Relaxed structures from a DFT study of the etch step (*O)3SiF + HF(g) + NH3(g) → (*O)2SiF2 + *OH + NH3(g) (HF breaking the Si-O back bond, with NH3 as the proton's relay) on amorphous SiO2 with 4.1 OH per nm²

They can include metastable forms and reference structures, such as a clean host or a free molecule. Learned potentials proposed many of the starting structures, and made any amorphous part.

A slab (F2H15NO59Si29), relaxed in r2SCAN+rVV10 with the first 34 atoms held:
106
Lattice="12.0481 0 0 -0.1842 12.0409 0 0 0 25" pbc="T T F"
H 6.495 8.504 6
H 1.397 2.37 6.221
H 5.891 4.253 6.189
H 11.44 11.547 6.235
O 0.269 11.591 6.618
O 0.771 2.226 6.933
O 8.161 3.645 7.092
H 10.633 4.226 7.212
Si 6.606 3.958 7.436
Si 6.571 8.685 7.449
Si 0.771 0.764 7.654
O 7.192 10.182 7.744
H 2.94 4.14 7.884
Si 9.444 3.98 8.027
O 5.941 2.668 8.148
O 7.549 7.546 8.092
O 5.076 8.57 8.086
O 2.237 0.405 8.21
O 6.488 5.182 8.481
O 9.145 0.083 8.704
O 11.695 0.874 8.784
O 9.067 5.368 8.81
O 3.884 10.753 8.875
O 9.703 2.679 8.951
Si 7.654 6.183 8.968
Si 7.948 10.878 9.001
Si 3.326 0.06 9.347
Si 10.2 1.178 9.301
Si 4.285 9.267 9.312
O 8.806 9.659 9.647
O 2.968 8.441 9.835
O 6.863 11.426 10.101
O 5.329 9.28 10.562
O 2.308 11.819 10.685
Si 3.021 4.296 9.327
O 3.039 5.892 9.453
O 4.468 1.163 9.66
Si 5.361 2.511 9.661
O 4.383 3.741 9.995
O 1.809 3.591 10.144
O 7.305 6.456 10.517
Si 2.858 7.018 10.565
O 6.527 2.608 10.79
O 10.351 1.112 10.9
O 1.408 6.766 11.247
Si 9.175 9.477 11.227
O 11.731 3.302 11.53
O 10.642 10.036 11.536
O 4.128 7.036 11.587
O 9.026 3.195 11.737
Si 1.295 3.318 11.657
O 9 7.963 11.735
Si 7.092 11.502 11.707
Si 10.444 2.395 11.898
Si 4.98 8.395 11.92
Si 7.606 2.443 11.986
Si 7.672 7.055 11.966
Si 1.986 0.279 12.132
O 7.962 0.868 12.059
O 8.133 10.347 12.108
O 1.956 1.922 12.219
O 0.31 11.803 12.377
O 6.408 7.937 12.525
O 1.745 4.571 12.629
Si 1.182 6.117 12.721
O 5.836 11.359 12.717
O 4.004 9.268 12.869
Si 11.374 10.624 12.854
O 8.001 5.903 13.025
O 11.726 6.092 13.312
O 2.746 11.639 13.273
O 10.711 1.876 13.381
O 0.172 9.363 13.411
O 7.062 2.794 13.474
O 1.939 7.201 13.681
O 10.318 11.303 13.903
Si 3.359 10.278 13.959
H 3.524 3.21 14.138
Si 1.119 8.455 14.368
Si 5.939 11.327 14.372
Si 10.331 0.792 14.513
H 7.979 10.391 14.47
Si 8.487 5.736 14.571
H 3.444 1.672 14.713
Si 7.387 1.923 14.826
O 9.047 4.224 14.76
O 6.214 0.805 14.904
O 8.775 1.099 14.891
N 3.274 2.647 14.947
Si 11.287 6.416 14.877
O 9.713 6.781 14.866
O 2.266 9.486 14.865
O 7.113 10.352 14.888
O 4.538 10.763 14.939
H 2.117 2.837 15.211
H 9.826 4.191 15.34
F 0.929 3.035 15.444
O 0.109 7.711 15.397
O 7.25 6.014 15.574
H 11.923 1.73 15.741
H 3.89 2.897 15.715
H 0.108 4.405 15.66
H 6.942 6.918 15.675
O 11.308 0.966 15.768
O 11.493 5.122 15.811
F 7.141 2.82 16.089

A slab (F2H15NO59Si29), relaxed in r2SCAN+rVV10 with the first 34 atoms held:
106
Lattice="12.0481 0 0 -0.1842 12.0409 0 0 0 25" pbc="T T F"
H 6.495 8.504 6
H 1.397 2.37 6.221
H 5.891 4.253 6.189
H 11.44 11.547 6.235
O 0.269 11.591 6.618
O 0.771 2.226 6.933
O 8.161 3.645 7.092
H 10.633 4.226 7.212
Si 6.606 3.958 7.436
Si 6.571 8.685 7.449
Si 0.771 0.764 7.654
O 7.192 10.182 7.744
H 2.94 4.14 7.884
Si 9.444 3.98 8.027
O 5.941 2.668 8.148
O 7.549 7.546 8.092
O 5.076 8.57 8.086
O 2.237 0.405 8.21
O 6.488 5.182 8.481
O 9.145 0.083 8.704
O 11.695 0.874 8.784
O 9.067 5.368 8.81
O 3.884 10.753 8.875
O 9.703 2.679 8.951
Si 7.654 6.183 8.968
Si 7.948 10.878 9.001
Si 3.326 0.06 9.347
Si 10.2 1.178 9.301
Si 4.285 9.267 9.312
O 8.806 9.659 9.647
O 2.968 8.441 9.835
O 6.863 11.426 10.101
O 5.329 9.28 10.562
O 2.308 11.819 10.685
Si 3.015 4.294 9.327
O 3.041 5.889 9.465
O 4.473 1.159 9.656
Si 5.359 2.511 9.66
O 4.378 3.738 9.997
O 1.796 3.59 10.128
O 7.309 6.454 10.519
Si 2.843 7.023 10.567
O 6.53 2.615 10.786
O 10.337 1.097 10.902
O 1.383 6.794 11.228
Si 9.174 9.474 11.224
O 11.722 3.283 11.531
O 10.647 10.026 11.507
Si 1.289 3.319 11.648
O 4.11 7.038 11.604
O 9.033 3.179 11.749
O 8.993 7.965 11.749
Si 7.083 11.501 11.708
Si 10.448 2.37 11.911
Si 4.972 8.404 11.925
Si 7.604 2.444 11.984
Si 7.668 7.053 11.971
Si 1.989 0.291 12.132
O 7.949 0.868 12.073
O 8.131 10.346 12.108
O 1.955 1.931 12.201
O 0.297 11.83 12.339
O 6.397 7.924 12.524
O 1.694 4.601 12.591
Si 1.137 6.14 12.7
O 5.826 11.357 12.713
Si 11.394 10.627 12.808
O 4.007 9.265 12.885
O 7.988 5.891 13.026
O 11.671 6.169 13.271
O 2.72 11.608 13.257
O 10.73 1.843 13.397
O 0.214 9.386 13.361
O 7.062 2.818 13.471
H 4.142 5.717 13.603
O 1.916 7.212 13.657
O 10.322 11.273 13.863
H 4.515 4.174 13.987
Si 3.354 10.286 13.969
Si 1.123 8.475 14.349
H 7.884 10.248 14.291
N 4.253 5.072 14.382
Si 5.926 11.341 14.372
Si 10.298 0.733 14.489
Si 8.534 5.602 14.525
O 9.23 4.134 14.636
Si 7.376 1.923 14.809
O 6.21 0.819 14.906
O 8.769 1.113 14.878
H 5.05 5.396 14.927
Si 11.277 6.46 14.856
O 9.679 6.703 14.911
O 2.272 9.48 14.878
O 7.135 10.405 14.874
O 4.534 10.771 14.943
H 10.114 4.14 15.043
H 3.097 4.965 15.054
O 0.067 7.771 15.365
O 7.222 5.705 15.479
F 2.137 4.864 15.575
O 11.606 5.138 15.732
O 11.258 0.77 15.783
H 0.522 4.92 15.772
F 7.2 2.854 16.069
H 7.257 5.171 16.278
H 11.26 1.538 16.356

A slab (F2H15NO59Si29), relaxed in r2SCAN+rVV10 with the first 34 atoms held:
106
Lattice="12.0481 0 0 -0.1842 12.0409 0 0 0 25" pbc="T T F"
H 6.495 8.504 6
H 1.397 2.37 6.221
H 5.891 4.253 6.189
H 11.44 11.547 6.235
O 0.269 11.591 6.618
O 0.771 2.226 6.933
O 8.161 3.645 7.092
H 10.633 4.226 7.212
Si 6.606 3.958 7.436
Si 6.571 8.685 7.449
Si 0.771 0.764 7.654
O 7.192 10.182 7.744
H 2.94 4.14 7.884
Si 9.444 3.98 8.027
O 5.941 2.668 8.148
O 7.549 7.546 8.092
O 5.076 8.57 8.086
O 2.237 0.405 8.21
O 6.488 5.182 8.481
O 9.145 0.083 8.704
O 11.695 0.874 8.784
O 9.067 5.368 8.81
O 3.884 10.753 8.875
O 9.703 2.679 8.951
Si 7.654 6.183 8.968
Si 7.948 10.878 9.001
Si 3.326 0.06 9.347
Si 10.2 1.178 9.301
Si 4.285 9.267 9.312
O 8.806 9.659 9.647
O 2.968 8.441 9.835
O 6.863 11.426 10.101
O 5.329 9.28 10.562
O 2.308 11.819 10.685
Si 3.015 4.294 9.327
O 3.041 5.889 9.465
O 4.473 1.159 9.656
Si 5.359 2.511 9.66
O 4.378 3.738 9.997
O 1.796 3.589 10.128
O 7.308 6.454 10.519
Si 2.842 7.023 10.567
O 6.53 2.615 10.786
O 10.337 1.097 10.902
O 1.382 6.794 11.228
Si 9.174 9.475 11.224
O 11.722 3.283 11.531
O 10.647 10.025 11.507
Si 1.289 3.319 11.648
O 4.11 7.038 11.604
O 9.033 3.179 11.75
O 8.993 7.965 11.749
Si 7.083 11.501 11.708
Si 10.448 2.37 11.911
Si 4.972 8.404 11.925
Si 7.604 2.443 11.984
Si 7.668 7.053 11.97
Si 1.989 0.291 12.132
O 7.95 0.867 12.072
O 8.131 10.346 12.108
O 1.955 1.931 12.201
O 0.298 11.83 12.339
O 6.397 7.925 12.524
O 1.694 4.6 12.591
Si 1.138 6.14 12.7
O 5.827 11.356 12.714
Si 11.394 10.627 12.808
O 4.007 9.266 12.884
O 7.989 5.891 13.025
O 11.672 6.168 13.272
O 2.721 11.608 13.257
O 10.73 1.843 13.398
O 0.214 9.385 13.36
O 7.061 2.817 13.472
H 4.145 5.698 13.596
O 1.917 7.212 13.657
O 10.322 11.273 13.863
H 4.51 4.156 13.988
Si 3.354 10.287 13.969
Si 1.123 8.475 14.349
H 7.877 10.231 14.285
N 4.254 5.057 14.378
Si 5.928 11.338 14.373
Si 10.298 0.733 14.489
Si 8.532 5.608 14.526
O 9.224 4.139 14.642
Si 7.376 1.922 14.811
O 6.212 0.816 14.907
O 8.77 1.113 14.878
H 5.054 5.381 14.92
Si 11.278 6.461 14.857
O 9.68 6.706 14.912
O 2.271 9.481 14.877
O 7.135 10.401 14.874
O 4.534 10.77 14.943
H 10.108 4.144 15.049
H 3.096 4.96 15.053
O 0.068 7.772 15.365
O 7.217 5.724 15.474
F 2.137 4.867 15.575
O 11.605 5.14 15.734
O 11.259 0.771 15.782
H 0.52 4.921 15.774
F 7.199 2.855 16.069
H 7.257 5.227 16.296
H 11.262 1.54 16.355

A slab (F2H15NO59Si29), relaxed in r2SCAN+rVV10 with the first 34 atoms held:
106
Lattice="12.0481 0 0 -0.1842 12.0409 0 0 0 25" pbc="T T F"
H 6.495 8.504 6
H 1.397 2.37 6.221
H 5.891 4.253 6.189
H 11.44 11.547 6.235
O 0.269 11.591 6.618
O 0.771 2.226 6.933
O 8.161 3.645 7.092
H 10.633 4.226 7.212
Si 6.606 3.958 7.436
Si 6.571 8.685 7.449
Si 0.771 0.764 7.654
O 7.192 10.182 7.744
H 2.94 4.14 7.884
Si 9.444 3.98 8.027
O 5.941 2.668 8.148
O 7.549 7.546 8.092
O 5.076 8.57 8.086
O 2.237 0.405 8.21
O 6.488 5.182 8.481
O 9.145 0.083 8.704
O 11.695 0.874 8.784
O 9.067 5.368 8.81
O 3.884 10.753 8.875
O 9.703 2.679 8.951
Si 7.654 6.183 8.968
Si 7.948 10.878 9.001
Si 3.326 0.06 9.347
Si 10.2 1.178 9.301
Si 4.285 9.267 9.312
O 8.806 9.659 9.647
O 2.968 8.441 9.835
O 6.863 11.426 10.101
O 5.329 9.28 10.562
O 2.308 11.819 10.685
Si 3.011 4.291 9.331
O 2.987 5.886 9.469
O 4.471 1.167 9.663
Si 5.367 2.519 9.674
O 4.388 3.756 9.984
O 1.815 3.566 10.155
O 7.31 6.42 10.531
Si 2.84 7.021 10.577
O 6.519 2.635 10.833
O 10.344 1.085 10.901
Si 9.199 9.467 11.213
O 1.403 6.798 11.297
O 11.735 3.262 11.549
O 10.696 9.963 11.492
O 4.13 7.026 11.577
Si 1.303 3.295 11.671
O 8.992 7.956 11.707
Si 7.11 11.489 11.704
O 9.051 3.181 11.759
Si 10.455 2.355 11.91
Si 4.958 8.399 11.905
O 7.948 0.867 12.047
Si 7.619 2.446 12.016
Si 7.647 7.081 11.961
Si 2.009 0.268 12.144
O 8.194 10.372 12.1
O 1.947 1.9 12.23
O 0.334 11.762 12.358
O 6.403 8.005 12.484
O 1.697 4.562 12.636
O 5.865 11.313 12.727
Si 1.164 6.102 12.751
Si 11.45 10.535 12.799
O 3.967 9.241 12.86
O 7.915 6.051 13.162
O 11.707 6.139 13.348
O 0.269 9.285 13.342
O 2.752 11.598 13.275
O 10.713 1.807 13.398
O 7.212 2.766 13.558
O 1.976 7.132 13.739
O 10.399 11.174 13.877
Si 3.361 10.257 13.966
Si 1.165 8.418 14.381
Si 5.946 11.285 14.376
Si 10.357 0.645 14.461
H 8.045 10.543 14.63
Si 8.214 6.486 14.72
O 9.689 7.181 14.728
O 8.79 0.865 14.807
Si 7.456 1.795 14.843
O 6.241 0.746 14.938
H 3.726 6.64 14.883
Si 11.168 6.559 14.855
O 2.295 9.452 14.897
O 7.144 10.3 14.877
O 4.573 10.672 14.937
H 7.173 8.487 15.078
O 7.122 7.537 15.286
O 0.139 7.721 15.421
F 5.732 4.459 15.562
H 5.1 5.296 15.6
N 4.387 6.504 15.642
H 5.133 7.194 15.567
O 8.294 5.181 15.658
O 11.312 0.743 15.755
H 7.43 4.731 15.789
O 11.17 5.272 15.829
H 10.28 4.968 16.066
H 11.417 1.587 16.198
F 7.54 2.621 16.169
H 3.896 6.656 16.515

A slab (F2H12O59Si29), relaxed in r2SCAN+rVV10 with the first 34 atoms held:
102
Lattice="12.0481 0 0 -0.1842 12.0409 0 0 0 25" pbc="T T F"
H 6.495 8.504 6
H 1.397 2.37 6.221
H 5.891 4.253 6.189
H 11.44 11.547 6.235
O 0.269 11.591 6.618
O 0.771 2.226 6.933
O 8.161 3.645 7.092
H 10.633 4.226 7.212
Si 6.606 3.958 7.436
Si 6.571 8.685 7.449
Si 0.771 0.764 7.654
O 7.192 10.182 7.744
H 2.94 4.14 7.884
Si 9.444 3.98 8.027
O 5.941 2.668 8.148
O 7.549 7.546 8.092
O 5.076 8.57 8.086
O 2.237 0.405 8.21
O 6.488 5.182 8.481
O 9.145 0.083 8.704
O 11.695 0.874 8.784
O 9.067 5.368 8.81
O 3.884 10.753 8.875
O 9.703 2.679 8.951
Si 7.654 6.183 8.968
Si 7.948 10.878 9.001
Si 3.326 0.06 9.347
Si 10.2 1.178 9.301
Si 4.285 9.267 9.312
O 8.806 9.659 9.647
O 2.968 8.441 9.835
O 6.863 11.426 10.101
O 5.329 9.28 10.562
O 2.308 11.819 10.685
Si 2.947 4.272 9.351
O 2.972 5.869 9.49
Si 5.344 2.52 9.648
O 4.482 1.15 9.661
O 4.318 3.707 9.999
O 1.719 3.581 10.187
O 7.349 6.441 10.537
Si 2.866 7.021 10.589
O 6.573 2.673 10.7
O 10.267 1.038 10.903
Si 9.264 9.503 11.197
O 1.453 6.788 11.347
O 10.812 9.883 11.388
O 4.17 7.033 11.567
Si 1.278 3.248 11.725
O 9.012 8.014 11.737
Si 7.144 11.508 11.71
O 11.717 3.067 11.782
O 9.04 3.133 11.897
Si 4.984 8.411 11.915
Si 10.379 2.193 12.04
Si 7.537 2.512 11.986
Si 7.68 7.12 11.962
Si 2.046 0.27 12.149
O 8.359 10.518 12.066
O 7.792 0.936 12.163
O 2.029 1.895 12.244
O 0.358 11.768 12.304
O 6.438 8.039 12.482
O 1.678 4.523 12.672
Si 11.646 10.394 12.666
O 5.924 11.195 12.73
Si 1.213 6.081 12.789
O 3.992 9.238 12.88
O 0.615 9.202 13.057
O 7.962 6.087 13.159
O 6.815 3.058 13.333
O 2.785 11.606 13.278
O 11.74 6.15 13.358
O 10.427 1.48 13.484
O 2.049 7.038 13.823
O 10.682 10.836 13.897
Si 3.425 10.282 13.975
Si 1.298 8.414 14.31
Si 6.007 11.367 14.368
Si 10.746 0.292 14.533
Si 8.188 6.479 14.73
O 6.244 0.891 14.756
Si 6.665 2.432 14.803
Si 11.263 6.597 14.873
O 9.721 7.003 14.881
O 2.356 9.478 14.912
O 4.624 10.76 14.933
O 7.231 10.53 15.001
H 7.319 8.558 15.142
H 8.055 11.014 15.219
O 0.076 0.744 15.264
O 7.202 7.61 15.307
O 0.118 7.908 15.298
O 7.916 5.088 15.51
O 9.493 0.131 15.569
F 8.027 2.447 15.622
F 5.603 3.229 15.625
H 9.078 0.955 15.856
O 11.446 5.387 15.933
H 0.423 0.182 15.96
H 0.265 5.001 16.068
H 7.976 5.092 16.466

A slab (F2H12O59Si29), relaxed in r2SCAN+rVV10 with the first 34 atoms held:
102
Lattice="12.0481 0 0 -0.1842 12.0409 0 0 0 25" pbc="T T F"
H 6.495 8.504 6
H 1.397 2.37 6.221
H 5.891 4.253 6.189
H 11.44 11.547 6.235
O 0.269 11.591 6.618
O 0.771 2.226 6.933
O 8.161 3.645 7.092
H 10.633 4.226 7.212
Si 6.606 3.958 7.436
Si 6.571 8.685 7.449
Si 0.771 0.764 7.654
O 7.192 10.182 7.744
H 2.94 4.14 7.884
Si 9.444 3.98 8.027
O 5.941 2.668 8.148
O 7.549 7.546 8.092
O 5.076 8.57 8.086
O 2.237 0.405 8.21
O 6.488 5.182 8.481
O 9.145 0.083 8.704
O 11.695 0.874 8.784
O 9.067 5.368 8.81
O 3.884 10.753 8.875
O 9.703 2.679 8.951
Si 7.654 6.183 8.968
Si 7.948 10.878 9.001
Si 3.326 0.06 9.347
Si 10.2 1.178 9.301
Si 4.285 9.267 9.312
O 8.806 9.659 9.647
O 2.968 8.441 9.835
O 6.863 11.426 10.101
O 5.329 9.28 10.562
O 2.308 11.819 10.685
Si 2.958 4.269 9.352
O 2.977 5.868 9.489
Si 5.348 2.514 9.639
O 4.479 1.149 9.66
O 4.33 3.707 10.004
O 1.733 3.576 10.188
O 7.35 6.454 10.533
O 6.628 2.643 10.61
Si 2.859 7.02 10.587
O 10.257 1.024 10.905
Si 9.266 9.529 11.202
O 1.448 6.788 11.344
O 10.816 9.88 11.414
O 4.163 7.034 11.567
Si 1.292 3.25 11.727
Si 7.152 11.567 11.709
O 9.061 3.147 11.834
O 11.731 3.054 11.767
O 8.973 8.056 11.781
Si 4.976 8.408 11.914
Si 10.379 2.203 12.018
Si 7.529 2.582 11.953
Si 7.668 7.117 11.962
O 8.396 10.595 12.06
Si 2.059 0.27 12.156
O 7.705 1.003 12.213
O 2.04 1.897 12.252
O 0.366 11.778 12.324
O 6.416 8 12.508
O 1.677 4.53 12.67
Si 11.634 10.419 12.698
O 5.98 11.139 12.746
Si 1.215 6.09 12.796
O 4.01 9.245 12.892
O 7.948 6.007 13.107
O 0.59 9.231 13.115
O 6.79 3.328 13.177
H 6.973 4.279 13.207
O 2.807 11.606 13.281
O 11.74 6.176 13.351
O 10.4 1.521 13.48
O 2.055 7.06 13.812
O 10.629 10.892 13.893
Si 3.44 10.289 13.992
Si 1.307 8.422 14.338
Si 6.142 11.037 14.373
Si 10.715 0.342 14.544
H 8.039 9.858 14.466
Si 8.319 6.272 14.696
O 9.7 7.125 14.738
O 7.14 9.822 14.815
Si 11.241 6.641 14.855
O 2.383 9.475 14.925
O 4.668 10.741 14.941
O 6.883 0.379 14.999
O 0.076 0.596 15.295
O 0.134 7.897 15.324
H 6.951 7.957 15.28
O 8.668 4.85 15.381
H 8.052 4.118 15.477
O 7.12 7.018 15.453
O 9.48 0.312 15.593
H 0.251 1.437 15.72
O 11.399 5.434 15.914
Si 8.025 0.781 16.049
H 10.589 4.921 16.035
F 7.983 2.351 16.209
F 7.721 0.179 17.461
